Relaxed crystal structures

LiCuGe (P-6m2), relaxed in r2SCAN:
{"group": "P-6m2", "cell": {"a": 4.168, "c": 2.832}, "sites": [["Li", "1a", 0, 0, 0], ["Cu", "1d", "1/3", "2/3", 0.5], ["Ge", "1f", "2/3", "1/3", 0.5]]}

SrAgGe (P-6m2), relaxed in r2SCAN:
{"group": "P-6m2", "cell": {"a": 4.639, "c": 4}, "sites": [["Sr", "1a", 0, 0, 0], ["Ag", "1d", "1/3", "2/3", 0.5], ["Ge", "1f", "2/3", "1/3", 0.5]]}

LuCuGe (P-6m2), relaxed in r2SCAN:
{"group": "P-6m2", "cell": {"a": 4.125, "c": 3.645}, "sites": [["Lu", "1a", 0, 0, 0], ["Cu", "1d", "1/3", "2/3", 0.5], ["Ge", "1f", "2/3", "1/3", 0.5]]}

SrZnGe (P-6m2), relaxed in r2SCAN:
{"group": "P-6m2", "cell": {"a": 4.288, "c": 4.646}, "sites": [["Sr", "1a", 0, 0, 0], ["Zn", "1d", "1/3", "2/3", 0.5], ["Ge", "1f", "2/3", "1/3", 0.5]]}

LuBeGe (P-6m2), relaxed in r2SCAN:
{"group": "P-6m2", "cell": {"a": 3.854, "c": 3.919}, "sites": [["Lu", "1a", 0, 0, 0], ["Be", "1d", "1/3", "2/3", 0.5], ["Ge", "1f", "2/3", "1/3", 0.5]]}

SrCuGe (P-6m2), relaxed in r2SCAN:
{"group": "P-6m2", "cell": {"a": 4.173, "c": 4.64}, "sites": [["Sr", "1a", 0, 0, 0], ["Cu", "1d", "1/3", "2/3", 0.5], ["Ge", "1f", "2/3", "1/3", 0.5]]}

CaBeGe (P-6m2), relaxed in r2SCAN:
{"group": "P-6m2", "cell": {"a": 3.946, "c": 4.335}, "sites": [["Ca", "1a", 0, 0, 0], ["Be", "1d", "1/3", "2/3", 0.5], ["Ge", "1f", "2/3", "1/3", 0.5]]}

BaCuGe (P-6m2), relaxed in r2SCAN:
{"group": "P-6m2", "cell": {"a": 4.236, "c": 5.014}, "sites": [["Ba", "1a", 0, 0, 0], ["Cu", "1d", "1/3", "2/3", 0.5], ["Ge", "1f", "2/3", "1/3", 0.5]]}
